Relaxed surfaces of AgB3O5 (P-62c)

Miller indices refer to the conventional cell with roughly a = 9.2 Å, c = 9.6 Å. A slab's termination, or an adsorbate's site, needn't be the most stable one. Unless it was free, the lattice is the bulk crystal's, which may come from another functional.

A (20-21) slab (18 Ag, 54 B and 90 O atoms), relaxed in r2SCAN with the first 61 atoms held:
162
Lattice="9.139 0 0 4.5695 20.7686 0 0 0 25.3168" pbc="T T F"
O 6.921 9.346 10.742
O 8.914 8.046 10.799
O 3.793 14.473 10.902
O 11.612 18.406 10.859
O 2.994 4.044 11.009
O 3.194 7.98 10.959
B 8.22 9.22 11.059
B 11.779 17.042 11.059
B 2.64 1.364 11.305
B 4.089 13.047 11.263
O 6.973 20.761 11.444
O 8.902 10.298 11.633
Ag 11.352 10.298 11.633
O 5.483 12.922 11.567
Ag 5.748 15.514 11.576
Ag 5.748 5.082 11.691
O 5.483 7.675 11.7
O 11.542 20.604 11.823
B 4.089 7.549 12.004
B 11.779 19.232 11.962
B 2.64 3.554 12.208
B 8.22 11.376 12.208
O 3.194 12.616 12.307
O 12.133 16.552 12.258
O 2.473 2.191 12.408
O 3.793 6.124 12.365
O 6.921 11.25 12.525
O 8.914 12.55 12.467
B 7.418 0.757 12.777
O 6.891 2.042 12.769
B 6.014 12.411 12.806
B 8.22 13.566 13.111
B 2.849 5.756 13.246
O 5.032 17.459 13.156
O 12.133 18.735 13.158
O 2.403 4.43 13.273
O 3.793 8.307 13.264
B 12.745 17.379 13.35
O 6.921 13.433 13.424
Ag 5.748 19.952 13.405
Ag 5.748 9.52 13.52
O 8.902 14.736 13.463
Ag 11.352 14.736 13.463
O 6.921 16.04 13.501
B 3.606 12.094 13.576
O 8.363 0.397 13.661
B 7.418 2.948 13.68
O 6.973 4.274 13.652
O 2.994 10.738 13.768
O 5.032 12.014 13.77
B 8.22 15.906 13.815
B 2.849 7.947 14.148
B 6.014 17.062 14.12
O 2.322 6.662 14.157
O 6.921 18.223 14.401
O 7.042 6.513 14.517
O 8.914 16.922 14.458
O 8.363 2.58 14.561
O 12.333 16.856 14.618
O 2.994 12.921 14.667
B 8.22 18.096 14.717
O 8.635 2.036 7.03
B 0.714 1.664 7.121
B 9.675 8.755 7.432
O 10.48 9.772 7.35
O 8.877 7.829 7.505
O 3.574 5.872 7.593
O 8.659 20.552 7.576
Ag 2.517 1.137 7.702
Ag 5.608 6.878 7.784
B 7.946 2.907 7.916
O 5.381 4.463 8.134
B 4.007 4.695 8.098
Ag 6.115 0.421 8.242
O 8.592 4.07 8.237
B 11.34 10.33 8.314
O 11.421 11.678 8.279
O 6.768 2.514 8.401
O 7.995 18.285 8.359
O 10.256 19.131 8.366
Ag 1.654 6.01 8.542
Ag 9.946 17.078 8.48
B 8.867 19.525 8.535
O 3.154 3.76 8.646
O 8.777 15.305 8.579
O 7.694 11.941 8.683
B 7.26 13.097 8.73
O 6.678 14.253 8.832
B 7.528 15.432 8.902
B 2.823 12.609 9.149
O 11.516 13.912 9.094
B 5.913 3.596 9.161
O 2.772 9.473 9.19
B 8.093 4.788 9.313
O 6.804 16.505 9.429
B 7.183 17.837 9.36
O 4.991 8.681 9.537
O 8.837 5.897 9.723
O 6.88 7.193 9.807
Ag 5.772 11.121 9.76
B 3.544 3.182 9.931
O 6.978 4.382 9.921
B 3.674 8.673 9.892
O 8.621 20.026 9.912
O 4.994 3.064 10.048
O 3.759 12.206 10.045
B 12.007 14.837 9.995
O 11.568 16.162 9.986
O 2.933 1.846 10.081
B 8.197 7.071 10.102
O 6.726 18.67 10.352
B 6.036 8.188 10.485
B 7.469 19.835 10.542
B 7.538 5.233 14.472
B 8.715 1.193 14.866
B 2.684 10.217 14.972
O 8.691 4.952 15.141
O 2.396 8.872 15.075
O 0.955 1.041 15.165
Ag 1.697 3.33 15.328
Ag 5.909 14.08 15.348
O 5.432 16.428 15.328
O 8.902 19.142 15.307
Ag 11.266 19.337 15.34
B 7.597 7.392 15.423
O 7.123 8.667 15.484
B 4.083 16.265 15.456
B 2.79 12.399 15.902
B 8.228 20.224 15.923
O 7.841 0.785 15.99
B 9.268 5.805 16.049
O 2.643 11.039 16.086
O 8.644 7.02 16.235
O 6.923 20.156 16.15
O 4.419 0.548 16.264
B 1.533 0.568 16.445
B 7.559 9.646 16.415
O 3.613 15.422 16.45
O 6.445 10.578 16.546
Ag 6.895 2.711 16.636
O 5.841 4.597 16.732
O 1.227 5.368 16.67
B 3.748 1.655 16.804
O 2.406 1.666 16.95
B 4.618 4.135 16.959
O 3.425 4.808 16.96
O 8.668 9.811 17.037
B 6.172 11.755 16.95
O 11.874 13.219 17.011
B 12.964 20.73 17.009
O 4.538 2.717 17.144
B 2.511 5.837 17.123
O 5.825 12.902 17.275
B 3.228 14.442 17.285
O 0.528 0.187 17.408
Ag 10.325 8.478 17.396
O 12.157 19.747 17.455
O 2.707 7.041 17.596
O 3.304 14.73 18.671
Ag 12.995 18.366 18.7
B 3.864 15.739 19.253
O 4.404 16.66 19.877

A (21-31) slab (24 Ag, 72 B and 120 O atoms), relaxed in r2SCAN with the first 81 atoms held:
216
Lattice="13.255 0 0 -2.4979 18.3439 0 0 0 25.8311" pbc="T T F"
Ag 1.852 4.526 10.842
O 6.751 8.539 10.759
O 7.692 3.478 10.852
O 9.011 7.733 10.911
O 11.688 4.588 10.968
O 4.267 5.49 11.014
B 10.125 12.228 10.955
O 10.62 13.524 11.023
B 6.83 16.037 11.011
O 0.348 0.288 11.328
O 5.786 15.155 11.311
B 12.067 5.868 11.35
O 11.169 6.861 11.448
B 9.688 6.641 11.545
B 8.028 8.574 11.546
O 8.461 10.007 11.462
O 10.779 11.201 11.522
Ag 4.289 1.335 11.578
O 0.163 6.126 11.607
B -1.414 13.701 11.659
O -0.841 14.978 11.681
B 8.546 17.511 11.716
O 5.534 3.607 11.867
O 2.058 1.756 12.03
B 4.551 4.629 12.123
O 7.573 16.579 12.052
O 1.91 7.649 12.239
Ag 1.465 12.054 12.18
O -0.766 12.67 12.224
B 0.573 7.277 12.291
Ag 5.329 7.512 12.27
O 0.946 16.448 12.325
O -0.456 10.311 12.433
B 12.949 0.491 12.483
O 3.274 3.995 12.589
B -1.417 11.364 12.572
B 0.203 15.298 12.557
O 9.263 18.141 12.739
O 9.322 6.41 12.919
O 7.744 8.251 12.912
Ag 7.766 4.321 13.006
O -0.32 7.981 13.006
B 2.289 8.75 12.996
O 3.64 9.112 13.035
O 2.636 17.964 13.109
B 1.41 1.964 13.188
O 4.984 5.463 13.292
B 1.919 16.772 13.261
O 0.189 1.357 13.448
B -0.09 9.386 13.475
B 4.05 10.366 13.502
O 3.157 11.365 13.601
O 0.45 14.51 13.616
Ag 4.942 15.04 13.608
B 8.361 7.179 13.652
O 1.39 9.449 13.708
Ag 8.806 10.497 13.698
O 5.386 10.56 13.824
O 2.71 13.704 13.767
B 3.824 18.2 13.811
O 6.816 1.151 13.879
B 3.027 3.665 13.867
O 11.221 11.461 13.87
O 1.983 2.782 14.167
O 7.302 6.259 14.184
B 5.766 11.84 14.206
O 4.867 12.833 14.304
O 2.16 15.979 14.318
Ag 11.243 7.307 14.434
B 3.387 12.613 14.401
B 1.727 14.545 14.402
O 4.478 17.173 14.378
B 8.037 1.329 14.515
O 8.611 2.606 14.537
O 7.117 12.098 14.463
B 4.743 5.138 14.572
O -0.767 9.578 14.723
O 3.77 4.207 14.908
O 9.012 7.728 14.886
B 11.505 10.6 14.979
Ag 8.419 18.026 15.036
Ag 7.922 16.702 6.507
O 9.45 15.006 6.789
Ag 7.706 13.922 6.982
O 2.164 6.078 7.095
O 5.878 12.879 7.116
B 0.937 6.353 7.236
O -0.278 6.653 7.365
Ag 5.599 10.749 7.361
O 0.024 2.747 7.844
B 3.317 6.266 7.934
O 3.921 7.486 7.851
B 10.039 15.415 7.931
O -0.078 16.791 7.988
Ag 11.811 1.241 8.058
O 2.189 1.713 8.129
B -0.541 7.948 8.146
O -1.841 15.014 8.081
B 5.224 13.274 8.211
B -0.622 15.487 8.186
O 7.995 17.963 8.215
Ag 4.33 2.928 8.254
O 0.755 8.514 8.283
O 3.91 12.843 8.438
O 4.17 0.538 8.477
O 11.565 8.266 8.541
B 1.072 16.134 8.464
B 0.943 2.271 8.643
B 5.055 7.661 8.634
O 5.688 8.899 8.648
O 0.584 14.837 8.59
O 3.676 5.243 8.699
B 1.122 9.722 8.724
O 2.307 16.613 8.751
B 2.639 17.957 8.785
B 2.855 0.803 8.902
O 2.437 10.205 8.886
O 9.514 16.129 8.961
O 3.934 18.321 9.042
O 0.395 10.846 9.147
O 5.809 14.047 9.193
O 5.545 6.627 9.326
B 1.698 11.315 9.336
B 8.281 17.109 9.289
O 7.342 10.415 9.409
O 8.203 1.557 9.544
O 5.747 4.272 9.538
B 6.879 1.18 9.573
B 3.335 13.083 9.647
B 4.835 5.363 9.729
Ag 7.664 6.015 9.68
B 6.625 9.269 9.652
O 7.14 16.283 9.73
O 2.124 12.461 9.904
O 0.918 2.299 10.048
O 2.416 0.39 10.113
O 5.946 1.992 10.145
B 8.614 2.716 10.196
O 9.936 3.108 10.214
O 8.954 11.989 10.243
B 8.281 10.804 10.395
B 5.182 14.382 10.357
Ag 11.179 9.168 10.55
Ag -2.095 16.516 10.463
O 8.795 17.846 10.451
B 6.215 3.375 10.638
B 10.36 4.362 10.634
O 3.918 13.856 10.609
O 9.474 5.388 10.729
B 1.412 1.193 10.85
O 8.728 0.279 14.999
Ag -1.202 13.533 15.072
O 8.752 13.67 15.146
O 10.361 4.184 15.215
B 7.459 13.213 15.245
O 2.669 0.187 15.318
B 9.762 2.929 15.258
O 6.427 16.161 15.295
B 6.653 6.44 15.363
B 5.561 17.312 15.398
O 10.233 10.028 15.453
O 5.476 5.724 15.588
Ag 1.249 10.447 15.735
O 2.894 12.353 15.765
O 1.431 14.235 15.789
O 12.185 5.635 15.903
B 9.075 14.771 15.931
O 10.427 15.145 15.855
O 10.375 1.973 16.041
B 11.477 4.459 16.013
B 3.776 0.341 16.149
O 4.87 1.102 16.087
B 8.384 7.925 16.073
O 6.556 13.79 16.061
O -1.167 11.392 16.153
B 10.955 16.36 16.215
O 7.17 7.292 16.321
O -0.979 16.537 16.258
B 1.88 13.072 16.36
B 6.745 15.287 16.446
B 0.191 5.939 16.473
O 0.627 7.238 16.487
O 10.082 17.425 16.482
B -0.373 17.821 16.49
B 10.048 9.573 16.725
O 8.205 15.43 16.686
O 5.039 17.498 16.705
B 11.491 2.236 16.806
O 11.902 3.532 16.926
B 13.062 0.247 17.036
O 0.968 4.943 16.957
O 8.996 8.726 17.019
Ag 4.379 2.933 17.086
B 1.852 7.556 17.128
O 2.27 8.837 17.128
Ag 5.19 12.148 17.13
O 1.129 0.392 17.218
O 0.888 17.84 17.238
Ag 2.312 15.864 17.263
O 12.192 1.244 17.392
O 4.229 10.243 17.445
B -1.258 10.811 17.402
O 1.209 12.648 17.473
B 2.205 5.211 17.603
O 5.931 15.477 17.588
O 2.58 6.543 17.689
B 3.003 9.952 17.744
O 10.939 9.97 17.705
B 4.981 16.462 17.651
Ag 1.796 2.376 17.76
Ag 5.807 0.282 18.03
O 2.899 4.2 18.108
B 1.038 11.424 18.116
O -0.254 10.973 18.325
O 2.107 10.706 18.536
O 3.977 16.51 18.556

A (10-12) slab (18 Ag, 54 B and 90 O atoms), relaxed in r2SCAN with the first 68 atoms held:
162
Lattice="9.139 0 0 0 18.5132 0 0 0 26.8038" pbc="T T F"
O 6.973 1.77 11.243
B 1.444 6.462 11.205
O 2.403 11.027 11.243
O 3.194 15.703 11.215
O 3.793 18.031 11.183
O 2.994 13.324 11.277
O 8.914 15.555 11.304
O 4.344 6.149 11.395
O 7.564 8.38 11.423
O 2.403 1.42 11.456
O 8.363 3.673 11.516
O 7.764 6.001 11.485
O 6.973 10.677 11.456
B 6.014 15.242 11.494
O 0.913 5.316 11.9
B 2.64 12.215 11.945
B 3.606 14.53 11.926
B 7.418 2.855 12.008
O 5.032 14.35 12.035
B 8.658 5.035 12.071
O 2.351 7.23 12.12
B 3.65 6.941 12.3
Ag 1.178 9.213 12.343
Ag 5.748 18.47 12.343
B 8.22 15.991 12.425
O 6.921 15.698 12.598
B 2.64 1.493 12.833
B 7.418 10.853 12.771
O 6.891 3.044 13.278
O 8.363 10.039 13.269
O 2.473 12.226 13.323
O 2.994 14.548 13.295
O 4.333 7.468 13.402
Ag 6.782 7.468 13.402
Ag 2.213 16.725 13.402
O 8.902 16.725 13.402
O 2.994 0.388 13.508
O 2.473 2.71 13.48
O 8.363 4.897 13.535
O 6.891 11.892 13.526
B 7.418 4.083 14.033
B 2.64 13.443 13.97
O 6.921 17.752 14.206
B 8.22 17.458 14.379
Ag 1.178 5.723 14.46
B 3.65 7.996 14.504
Ag 5.748 14.98 14.46
O 2.351 7.706 14.684
B 8.658 9.901 14.733
O 5.032 0.586 14.769
B 7.418 12.082 14.796
B 3.606 0.407 14.878
B 2.64 2.722 14.859
O 0.913 9.62 14.904
O 6.973 4.26 15.348
O 7.764 8.936 15.319
O 8.363 11.263 15.288
O 2.403 13.516 15.348
B 6.014 18.208 15.31
O 7.564 6.557 15.381
O 4.344 8.787 15.409
O 2.994 1.612 15.527
O 8.914 17.895 15.499
O 2.403 3.909 15.56
B 1.444 8.475 15.599
O 6.973 13.166 15.56
O 3.793 15.419 15.62
O 3.194 17.747 15.589
O 3.141 17.117 6.24
Ag 0.131 8.206 7.004
Ag 2.375 15.327 6.97
O 2.853 18.175 7.218
O 7.227 8.288 7.318
O 2.253 8.22 7.395
O 8.257 13.392 7.442
Ag 6.143 13.375 7.658
O 1.511 13.541 7.88
O 5.916 3.43 8.114
O 3.91 13.263 8.158
O 1.168 2.32 8.273
B 6.941 2.484 8.315
B 2.654 12.871 8.329
B 0.092 13.599 8.289
O 3.561 2.697 8.47
B 2.388 8.8 8.476
B 3.207 17.853 8.458
B 2.446 1.925 8.644
B 8.961 2.116 8.614
Ag 7.006 5.336 8.645
B 7.289 8.341 8.637
B 4.593 3.576 8.733
O 2.353 11.594 8.882
O 6.506 1.379 9.004
O 3.722 16.857 9.119
O 2.736 0.62 9.292
O 7.611 7.183 9.388
O 7.038 9.503 9.397
O 4.473 4.648 9.547
O 2.584 9.382 9.618
O 9.125 13.973 9.627
O 8.762 1.31 9.706
B 2.458 10.775 9.896
B 7.423 1.389 10.035
O 2.379 5.758 10.112
Ag 5.257 12.778 10.11
B 3.682 5.536 10.346
B 8.275 14.638 10.448
O 6.927 14.454 10.548
B 4.082 16.603 10.582
B 3.016 0.45 10.699
O 0.492 7.344 10.675
Ag 1.635 3.489 10.816
B 8.179 7.177 10.765
B 7.2 9.497 10.751
O 5.467 16.393 10.81
B 8.179 7.759 16.038
Ag 1.635 11.447 15.988
O 5.467 17.057 15.994
B 7.2 5.439 16.053
O 0.492 7.592 16.129
B 3.016 14.486 16.105
B 4.082 16.847 16.222
O 6.927 0.482 16.256
B 8.275 0.298 16.356
B 3.682 9.401 16.457
Ag 5.257 2.158 16.694
O 2.379 9.179 16.692
B 7.423 13.547 16.769
B 2.458 4.162 16.908
O 8.762 13.626 17.098
O 9.125 0.963 17.177
O 2.584 5.554 17.185
O 4.473 10.288 17.257
O 7.038 5.434 17.406
O 7.611 7.754 17.416
O 2.736 14.317 17.512
O 3.722 16.593 17.684
O 6.506 13.558 17.8
O 2.353 3.342 17.922
B 4.593 11.36 18.071
B 7.289 6.596 18.167
Ag 7.006 9.601 18.159
B 8.961 12.82 18.19
B 2.446 13.011 18.16
B 2.388 6.136 18.328
O 3.561 12.239 18.334
B 3.207 15.596 18.345
B 0.092 1.337 18.515
B 2.654 2.065 18.474
B 6.941 12.453 18.488
O 1.168 12.617 18.531
O 3.91 1.673 18.645
O 5.916 11.506 18.69
O 1.511 1.396 18.924
Ag 6.143 1.561 19.145
O 8.257 1.545 19.362
O 2.253 6.717 19.409
O 7.227 6.648 19.486
O 2.853 15.275 19.586
Ag 0.131 6.731 19.8
Ag 2.375 18.123 19.834
O 3.141 16.333 20.564

A (21-30) slab (24 Ag, 72 B and 120 O atoms), relaxed in r2SCAN with the first 135 atoms held:
216
Lattice="9.6007 0 0 0 24.1796 0 0 0 30.5669" pbc="T T F"
B 2.4 17.271 11.581
O 7.201 21.83 11.597
O 2.4 1.723 11.702
Ag 0 15.49 11.653
Ag 4.8 15.49 11.653
O 0 21.813 11.683
O 4.8 21.813 11.683
O 7.201 1.212 11.8
O 2.4 21.773 11.762
B 1.216 22.497 11.793
B 3.585 22.497 11.793
B 7.201 2.637 11.945
O 1.22 3.806 11.911
O 3.581 3.806 11.911
O 1.22 23.836 11.896
O 3.581 23.836 11.896
B 6.016 22.418 12.021
B 8.385 22.418 12.021
O 6.02 18.168 12.332
O 8.381 18.168 12.332
B 2.4 0.454 12.365
B 2.4 3.001 12.366
O 1.22 17.263 12.506
O 3.581 17.263 12.506
O 6.02 23.534 12.768
O 8.381 23.534 12.768
B 7.201 0.271 12.892
O 2.4 13.59 13.183
O 7.201 3.112 13.306
O 0 13.638 13.256
O 4.8 13.638 13.256
O 7.201 13.704 13.315
B 6.016 13.043 13.612
B 8.385 13.043 13.612
B 1.216 17.843 13.717
B 3.585 17.843 13.717
B 6.016 18.079 13.672
B 8.385 18.079 13.672
O 2.4 0.517 13.805
O 2.4 2.941 13.798
Ag 0 9.917 13.779
Ag 4.8 9.917 13.779
B 1.216 13.201 13.794
B 3.585 13.201 13.794
Ag 0 3.954 13.873
Ag 4.8 3.954 13.873
O 7.201 0.858 14.199
O 6.02 11.838 14.205
O 8.381 11.838 14.205
O 7.201 18.006 14.393
O 0 18.09 14.365
O 4.8 18.09 14.365
O 2.4 18.178 14.36
B 7.201 2.274 14.467
B 2.4 1.727 14.572
O 7.201 6.286 14.588
Ag 0 24.125 14.644
Ag 4.8 24.125 14.644
O 0 6.269 14.675
O 4.8 6.269 14.675
O 2.4 10.358 14.693
O 2.4 6.229 14.753
B 1.216 6.953 14.784
B 3.585 6.953 14.784
O 7.201 9.847 14.792
O 1.22 8.292 14.887
O 3.581 8.292 14.887
B 7.201 11.272 14.937
O 1.22 12.442 14.902
O 3.581 12.442 14.902
B 6.016 6.874 15.012
B 8.385 6.874 15.012
O 6.02 2.624 15.323
O 8.381 2.624 15.323
B 2.4 9.089 15.357
B 2.4 11.637 15.358
O 1.22 1.718 15.497
O 3.581 1.718 15.497
O 6.02 7.99 15.759
O 8.381 7.99 15.759
B 7.201 8.907 15.883
O 2.4 22.225 16.174
O 0 22.274 16.248
O 4.8 22.274 16.248
O 7.201 11.748 16.297
O 7.201 22.339 16.306
B 6.016 21.679 16.604
B 8.385 21.679 16.604
B 1.216 2.299 16.709
B 3.585 2.299 16.709
B 6.016 2.535 16.663
B 8.385 2.535 16.663
O 2.4 9.153 16.796
O 2.4 11.577 16.789
Ag 0 18.553 16.77
Ag 4.8 18.553 16.77
B 1.216 21.836 16.786
B 3.585 21.836 16.786
Ag 0 12.59 16.864
Ag 4.8 12.59 16.864
O 7.201 9.493 17.19
O 6.02 20.474 17.196
O 8.381 20.474 17.196
O 0 2.546 17.356
O 4.8 2.546 17.356
O 7.201 2.462 17.384
O 2.4 2.634 17.351
B 7.201 10.909 17.459
Ag 0 8.581 17.636
Ag 4.8 8.581 17.636
B 2.4 10.362 17.564
O 7.201 14.922 17.58
O 0 14.904 17.666
O 2.4 14.865 17.745
O 4.8 14.904 17.666
O 2.4 18.994 17.685
B 1.216 15.589 17.776
B 3.585 15.589 17.776
O 7.201 18.483 17.783
O 1.22 16.928 17.879
O 3.581 16.928 17.879
B 7.201 19.908 17.928
O 1.22 21.078 17.894
O 3.581 21.078 17.894
B 6.016 15.51 18.003
B 8.385 15.51 18.003
O 6.02 11.26 18.315
O 8.381 11.26 18.315
B 2.4 17.725 18.348
B 2.4 20.272 18.349
O 1.22 10.354 18.489
O 3.581 10.354 18.489
O 6.02 16.626 18.751
O 8.381 16.626 18.751
B 7.201 17.542 18.875
O 2.4 20.459 7.199
O 0 20.516 7.283
O 4.8 20.516 7.283
O 7.201 20.589 7.357
B 6.007 19.937 7.616
B 8.395 19.937 7.616
B 1.208 20.086 7.795
B 3.593 20.086 7.795
Ag 0.005 16.838 8.118
Ag 4.796 16.838 8.118
O 6.028 18.705 8.2
O 8.374 18.705 8.2
O 2.4 17.215 8.723
O 7.201 13.115 8.755
O 7.201 16.724 8.826
O 0.003 13.106 8.856
O 4.798 13.106 8.856
B 1.206 13.781 8.919
B 3.594 13.781 8.919
O 1.227 15.142 8.931
O 3.574 15.142 8.931
B 7.201 18.164 8.933
O 1.223 19.308 8.913
O 3.578 19.308 8.913
O 2.4 13.079 8.967
B 6.008 13.708 9.137
B 8.393 13.708 9.137
B 2.4 15.936 9.394
B 2.4 18.525 9.367
O 6.024 14.879 9.828
O 8.377 14.879 9.828
B 7.201 15.78 9.929
O 2.4 5.01 10.234
O 4.807 5.046 10.322
O 9.594 5.046 10.322
O 7.201 18.645 10.307
O 7.201 5.117 10.433
B 6.007 4.451 10.656
B 8.394 4.451 10.656
B 1.208 4.612 10.818
B 3.593 4.612 10.818
O 2.4 16.04 10.84
O 2.4 18.469 10.804
Ag 4.842 19.493 10.802
Ag 9.559 19.493 10.802
Ag 0.027 1.387 11.057
Ag 4.773 1.387 11.057
O 6.03 3.2 11.198
O 8.371 3.2 11.198
O 7.201 16.398 11.23
B 7.201 17.811 11.472
O 7.201 20.381 19.298
B 1.205 10.985 19.698
B 3.595 10.985 19.698
B 6.008 11.209 19.67
B 8.393 11.209 19.67
O 2.4 17.791 19.796
O 2.4 20.215 19.789
Ag 0 20.964 19.775
Ag 4.8 20.964 19.775
O 7.201 18.127 20.19
O 0.005 11.237 20.332
O 4.795 11.237 20.332
O 2.4 11.357 20.29
O 7.201 11.148 20.375
Ag 4.808 17.446 20.459
Ag 9.593 17.446 20.459
B 7.201 19.558 20.483
B 2.4 18.999 20.59
O 6.027 19.91 21.319
O 8.374 19.91 21.319
O 1.228 18.981 21.501
O 3.573 18.981 21.501
B 1.207 19.579 22.73
B 3.593 19.579 22.73
B 6.007 19.822 22.683
B 8.394 19.822 22.683
O 0 19.825 23.345
O 4.8 19.825 23.345
O 2.4 19.921 23.337
O 7.201 19.736 23.375

A (11-20) slab (18 Ag, 54 B and 90 O atoms), relaxed in r2SCAN with the first 98 atoms held:
162
Lattice="9.6007 0 0 0 15.8293 0 0 0 30.2402" pbc="T T F"
Ag 0 7.915 11.77
Ag 4.8 7.915 11.77
O 6.02 0.461 11.908
O 8.381 0.461 11.908
O 7.201 4.196 11.879
O 2.4 11.633 11.879
O 1.22 15.368 11.908
O 3.581 15.368 11.908
O 2.4 4.109 12.03
O 0 4.162 11.96
O 4.8 4.162 11.96
O 0 11.667 11.96
O 4.8 11.667 11.96
O 7.201 11.721 12.03
B 1.216 4.814 12.197
B 3.585 4.814 12.197
B 6.016 11.016 12.197
B 8.385 11.016 12.197
B 6.016 4.693 12.406
B 8.385 4.693 12.406
B 1.216 11.136 12.406
B 3.585 11.136 12.406
O 1.22 6.109 12.551
O 3.581 6.109 12.551
O 6.02 9.72 12.551
O 8.381 9.72 12.551
O 7.201 7.654 12.751
O 2.4 8.175 12.751
B 6.016 0.121 13.207
B 8.385 0.121 13.207
B 2.4 6.803 13.163
B 7.201 9.026 13.163
B 1.216 15.709 13.207
B 3.585 15.709 13.207
O 6.02 5.648 13.35
O 8.381 5.648 13.35
O 1.22 10.182 13.35
O 3.581 10.182 13.35
B 7.201 6.525 13.645
B 2.4 9.305 13.645
O 0 0 13.89
O 4.8 0 13.89
O 2.4 0.087 13.901
O 7.201 15.742 13.901
O 2.4 6.593 14.589
O 7.201 9.236 14.589
O 7.201 6.854 15.04
O 2.4 8.976 15.04
Ag 0 5.874 15.305
Ag 4.8 5.874 15.305
Ag 0 9.956 15.305
Ag 4.8 9.956 15.305
B 2.4 7.636 15.571
B 7.201 8.193 15.571
Ag 0 0 16.339
Ag 4.8 0 16.339
O 2.4 3.719 16.448
O 7.201 12.111 16.448
O 0 3.752 16.529
O 4.8 3.752 16.529
O 1.22 7.453 16.478
O 3.581 7.453 16.478
O 6.02 8.376 16.478
O 8.381 8.376 16.478
O 0 12.077 16.529
O 4.8 12.077 16.529
O 7.201 3.806 16.599
O 2.4 12.023 16.599
B 6.016 3.101 16.766
B 8.385 3.101 16.766
B 1.216 12.728 16.766
B 3.585 12.728 16.766
B 1.216 3.221 16.975
B 3.585 3.221 16.975
B 6.016 12.608 16.975
B 8.385 12.608 16.975
O 6.02 1.806 17.121
O 8.381 1.806 17.121
O 1.22 14.024 17.121
O 3.581 14.024 17.121
O 2.4 0.26 17.32
O 7.201 15.569 17.32
B 7.201 1.112 17.732
B 2.4 14.718 17.732
B 1.216 7.794 17.777
B 3.585 7.794 17.777
B 6.016 8.035 17.777
B 8.385 8.035 17.777
O 1.22 2.267 17.92
O 3.581 2.267 17.92
O 6.02 13.562 17.92
O 8.381 13.562 17.92
B 2.4 1.39 18.215
B 7.201 14.439 18.215
O 7.201 7.827 18.471
O 0 7.915 18.459
O 4.8 7.915 18.459
O 2.4 8.002 18.471
O 2.4 3.752 7.36
O 7.201 12.077 7.36
Ag 0 0 7.511
Ag 4.8 0 7.511
O 4.801 3.786 7.453
O 7.201 3.839 7.544
O 9.6 3.786 7.453
O 0.001 12.044 7.453
O 2.4 11.99 7.544
O 4.799 12.044 7.453
B 6.007 3.146 7.656
B 8.394 3.146 7.656
B 1.206 12.684 7.656
B 3.594 12.684 7.656
B 1.208 3.257 7.861
B 3.593 3.257 7.861
B 6.008 12.572 7.861
B 8.393 12.572 7.861
O 6.028 1.819 7.965
O 8.373 1.819 7.965
O 1.227 14.01 7.965
O 3.573 14.01 7.965
O 2.4 0.25 8.18
O 7.201 15.58 8.18
B 7.201 1.138 8.577
B 2.4 14.692 8.577
O 1.223 2.26 8.787
O 3.577 2.26 8.787
O 6.024 13.569 8.787
O 8.377 13.569 8.787
B 2.4 1.4 9.073
B 7.201 14.429 9.073
O 7.201 1.331 10.018
O 2.4 14.498 10.018
O 2.4 1.054 10.47
O 7.201 14.776 10.47
Ag 4.832 2.025 10.669
Ag 9.569 2.025 10.669
Ag 0.032 13.805 10.669
Ag 4.768 13.805 10.669
B 7.201 0.278 10.992
B 2.4 15.551 10.992
O 7.201 1.319 19.166
O 2.4 14.51 19.166
O 2.4 1.062 19.617
O 7.201 14.767 19.617
Ag 0.005 1.793 19.75
Ag 4.795 1.793 19.75
Ag 4.806 14.036 19.75
Ag 9.596 14.036 19.75
B 7.201 0.285 20.175
B 2.4 15.544 20.175
O 6.027 0.474 21.064
O 8.374 0.474 21.064
O 1.227 15.355 21.064
O 3.573 15.355 21.064
B 6.007 0.124 22.385
B 8.394 0.124 22.385
B 1.207 15.706 22.385
B 3.594 15.706 22.385
O 0 0 23.035
O 4.8 0 23.035
O 2.4 0.094 23.046
O 7.201 15.735 23.046
